Relaxed structures from a DFT study of TaF3 adsorbed on N-terminated ε-TaN(10-11)

They can include metastable forms and reference structures, such as a clean host or a free molecule. Learned potentials proposed many of the starting structures, and made any amorphous part.

A slab (F3N48Ta49), relaxed in rev-vdW-DF2 with the first 56 atoms held:
100
Lattice="10.7408 0 0 0 10.4199 0 0 0 25" pbc="T T F"
N 3.712 1.023 6
N 9.083 3.628 6
N 3.712 6.233 6
N 9.083 8.838 6
Ta 5.541 0 6.553
Ta 0.17 2.605 6.553
Ta 5.541 5.21 6.553
Ta 0.17 7.815 6.553
Ta 2.224 0 6.961
N 7.594 0.559 6.961
Ta 7.594 2.605 6.961
N 2.224 3.164 6.961
Ta 2.224 5.21 6.961
N 7.594 5.769 6.961
Ta 7.594 7.815 6.961
N 2.224 8.374 6.961
Ta 9.648 0 7.369
Ta 4.277 2.605 7.369
Ta 9.648 5.21 7.369
Ta 4.277 7.815 7.369
N 0.735 1.023 7.922
N 6.106 3.628 7.922
N 0.735 6.233 7.922
N 6.106 8.838 7.922
N 5.292 1.023 8.447
N 10.662 3.628 8.447
N 5.292 6.233 8.447
N 10.662 8.838 8.447
Ta 7.12 0 9
Ta 1.75 2.605 9
Ta 7.12 5.21 9
Ta 1.75 7.815 9
Ta 3.803 0 9.408
N 9.174 0.559 9.408
Ta 9.174 2.605 9.408
N 3.803 3.164 9.408
Ta 3.803 5.21 9.408
N 9.174 5.769 9.408
Ta 9.174 7.815 9.408
N 3.803 8.374 9.408
Ta 0.486 0 9.816
Ta 5.857 2.605 9.816
Ta 0.486 5.21 9.816
Ta 5.857 7.815 9.816
N 2.315 1.023 10.369
N 7.685 3.628 10.369
N 2.315 6.233 10.369
N 7.685 8.838 10.369
N 6.872 1.023 10.894
N 1.501 3.628 10.894
N 6.872 6.233 10.894
N 1.501 8.838 10.894
Ta 8.7 0 11.447
Ta 3.33 2.605 11.447
Ta 8.7 5.21 11.447
Ta 3.33 7.815 11.447
N 0.011 5.753 11.844
Ta 0.02 7.796 11.848
N 5.396 8.388 11.836
N 0.006 0.542 11.862
Ta 0.026 2.58 11.85
N 5.387 3.169 11.856
Ta 5.393 5.213 11.861
Ta 5.392 10.418 11.858
Ta 2.059 0.005 12.266
Ta 7.441 2.599 12.271
Ta 2.064 5.2 12.261
Ta 7.449 7.808 12.274
N 3.896 1.027 12.806
N 9.283 3.611 12.789
N 3.888 6.238 12.789
N 9.277 8.821 12.806
N 3.058 3.622 13.346
N 8.439 6.19 13.346
N 3.032 8.834 13.338
N 8.382 0.98 13.361
Ta 4.984 2.642 13.934
Ta 10.363 5.199 13.912
Ta 4.91 7.869 13.874
Ta 10.351 10.404 13.94
Ta 1.492 7.785 14.25
N 1.624 0.592 14.317
Ta 1.502 2.604 14.267
N 7.028 3.212 14.326
Ta 6.895 5.22 14.297
N 1.635 5.763 14.334
N 6.991 8.374 14.281
Ta 6.872 0.015 14.385
Ta 3.711 0.061 14.604
Ta 9.099 2.632 14.599
Ta 3.716 5.285 14.588
Ta 9.097 7.757 14.682
N 0.046 8.774 15.129
N 5.327 1.049 15.154
N 0.009 3.57 15.156
N 5.369 6.286 15.289
Ta 6.472 7.64 16.247
F 6.764 9.687 16.477
F 8.539 7.925 16.657
F 6.078 7.104 18.018

A slab (F3N48Ta49), relaxed in rev-vdW-DF2 with the first 56 atoms held:
100
Lattice="10.7408 0 0 0 10.4199 0 0 0 25" pbc="T T F"
N 3.712 1.023 6
N 9.083 3.628 6
N 3.712 6.233 6
N 9.083 8.838 6
Ta 5.541 0 6.553
Ta 0.17 2.605 6.553
Ta 5.541 5.21 6.553
Ta 0.17 7.815 6.553
Ta 2.224 0 6.961
N 7.594 0.559 6.961
Ta 7.594 2.605 6.961
N 2.224 3.164 6.961
Ta 2.224 5.21 6.961
N 7.594 5.769 6.961
Ta 7.594 7.815 6.961
N 2.224 8.374 6.961
Ta 9.648 0 7.369
Ta 4.277 2.605 7.369
Ta 9.648 5.21 7.369
Ta 4.277 7.815 7.369
N 0.735 1.023 7.922
N 6.106 3.628 7.922
N 0.735 6.233 7.922
N 6.106 8.838 7.922
N 5.292 1.023 8.447
N 10.662 3.628 8.447
N 5.292 6.233 8.447
N 10.662 8.838 8.447
Ta 7.12 0 9
Ta 1.75 2.605 9
Ta 7.12 5.21 9
Ta 1.75 7.815 9
Ta 3.803 0 9.408
N 9.174 0.559 9.408
Ta 9.174 2.605 9.408
N 3.803 3.164 9.408
Ta 3.803 5.21 9.408
N 9.174 5.769 9.408
Ta 9.174 7.815 9.408
N 3.803 8.374 9.408
Ta 0.486 0 9.816
Ta 5.857 2.605 9.816
Ta 0.486 5.21 9.816
Ta 5.857 7.815 9.816
N 2.315 1.023 10.369
N 7.685 3.628 10.369
N 2.315 6.233 10.369
N 7.685 8.838 10.369
N 6.872 1.023 10.894
N 1.501 3.628 10.894
N 6.872 6.233 10.894
N 1.501 8.838 10.894
Ta 8.7 0 11.447
Ta 3.33 2.605 11.447
Ta 8.7 5.21 11.447
Ta 3.33 7.815 11.447
N 0.019 0.567 11.812
Ta 5.382 10.413 11.834
Ta 0.012 2.604 11.855
N 5.388 3.158 11.858
Ta 5.391 5.199 11.853
N 0.012 5.768 11.867
Ta 0.017 7.812 11.865
N 5.378 8.374 11.853
Ta 7.458 2.623 12.279
Ta 2.066 5.216 12.266
Ta 7.436 7.805 12.26
Ta 2.077 10.408 12.261
N 3.918 1.018 12.793
N 9.27 3.626 12.835
N 3.897 6.232 12.79
N 9.26 8.836 12.801
N 8.417 1.009 13.291
N 3.047 3.611 13.34
N 8.427 6.208 13.379
N 3.011 8.79 13.355
Ta 10.346 0.029 13.85
Ta 5.01 2.607 13.946
Ta 10.378 5.201 13.94
Ta 4.956 7.838 13.916
Ta 1.504 2.585 14.245
N 1.649 0.576 14.292
N 7.018 3.204 14.333
Ta 6.838 5.209 14.263
N 1.629 5.862 14.318
Ta 1.406 7.883 14.318
N 6.96 8.368 14.273
Ta 6.975 10.39 14.379
Ta 3.761 0.032 14.605
Ta 3.712 5.247 14.593
Ta 9.095 2.473 14.718
Ta 9.005 7.877 14.661
N 0.033 3.555 15.121
N 5.39 0.974 15.162
N 5.346 6.19 15.153
N 10.667 8.981 15.293
Ta 9.003 10.288 16.408
F 8.584 8.253 16.669
F 9.162 1.906 16.756
F 7.782 0.026 17.85

A slab (F3N48Ta49), relaxed in rev-vdW-DF2 with the first 56 atoms held:
100
Lattice="10.7408 0 0 0 10.4199 0 0 0 25" pbc="T T F"
N 3.712 1.023 6
N 9.083 3.628 6
N 3.712 6.233 6
N 9.083 8.838 6
Ta 5.541 0 6.553
Ta 0.17 2.605 6.553
Ta 5.541 5.21 6.553
Ta 0.17 7.815 6.553
Ta 2.224 0 6.961
N 7.594 0.559 6.961
Ta 7.594 2.605 6.961
N 2.224 3.164 6.961
Ta 2.224 5.21 6.961
N 7.594 5.769 6.961
Ta 7.594 7.815 6.961
N 2.224 8.374 6.961
Ta 9.648 0 7.369
Ta 4.277 2.605 7.369
Ta 9.648 5.21 7.369
Ta 4.277 7.815 7.369
N 0.735 1.023 7.922
N 6.106 3.628 7.922
N 0.735 6.233 7.922
N 6.106 8.838 7.922
N 5.292 1.023 8.447
N 10.662 3.628 8.447
N 5.292 6.233 8.447
N 10.662 8.838 8.447
Ta 7.12 0 9
Ta 1.75 2.605 9
Ta 7.12 5.21 9
Ta 1.75 7.815 9
Ta 3.803 0 9.408
N 9.174 0.559 9.408
Ta 9.174 2.605 9.408
N 3.803 3.164 9.408
Ta 3.803 5.21 9.408
N 9.174 5.769 9.408
Ta 9.174 7.815 9.408
N 3.803 8.374 9.408
Ta 0.486 0 9.816
Ta 5.857 2.605 9.816
Ta 0.486 5.21 9.816
Ta 5.857 7.815 9.816
N 2.315 1.023 10.369
N 7.685 3.628 10.369
N 2.315 6.233 10.369
N 7.685 8.838 10.369
N 6.872 1.023 10.894
N 1.501 3.628 10.894
N 6.872 6.233 10.894
N 1.501 8.838 10.894
Ta 8.7 0 11.447
Ta 3.33 2.605 11.447
Ta 8.7 5.21 11.447
Ta 3.33 7.815 11.447
Ta 5.391 5.193 11.85
N 0.017 5.784 11.812
N 0.01 0.555 11.868
Ta 0.022 2.596 11.867
N 5.377 3.152 11.854
Ta 0.017 7.814 11.858
N 5.388 8.365 11.864
Ta 5.393 10.406 11.851
Ta 7.435 2.599 12.265
Ta 2.069 5.202 12.257
Ta 7.446 7.825 12.275
Ta 2.066 10.418 12.265
N 3.901 1.014 12.788
N 9.268 3.621 12.82
N 3.909 6.23 12.794
N 9.265 8.843 12.82
N 3.031 3.588 13.348
N 3.045 8.818 13.332
N 8.417 1.014 13.368
N 8.409 6.215 13.355
Ta 4.951 2.613 13.925
Ta 10.339 5.23 13.864
Ta 4.983 7.831 13.939
Ta 10.341 0.006 13.95
Ta 6.857 0.002 14.275
N 1.626 0.599 14.316
Ta 1.483 2.601 14.291
N 6.96 3.178 14.29
Ta 6.855 5.186 14.258
N 1.63 5.786 14.286
Ta 1.521 7.8 14.265
N 7.002 8.416 14.317
Ta 3.717 0.034 14.597
Ta 9.012 2.645 14.647
Ta 3.717 5.244 14.597
Ta 9.095 7.816 14.663
N 5.376 6.171 15.148
N 5.362 0.983 15.158
N 0.027 8.771 15.156
N 0.042 3.651 15.35
Ta 9.791 4.972 16.466
F 8.675 6.734 16.547
F 8.591 3.335 16.702
F 0.513 5.823 17.3
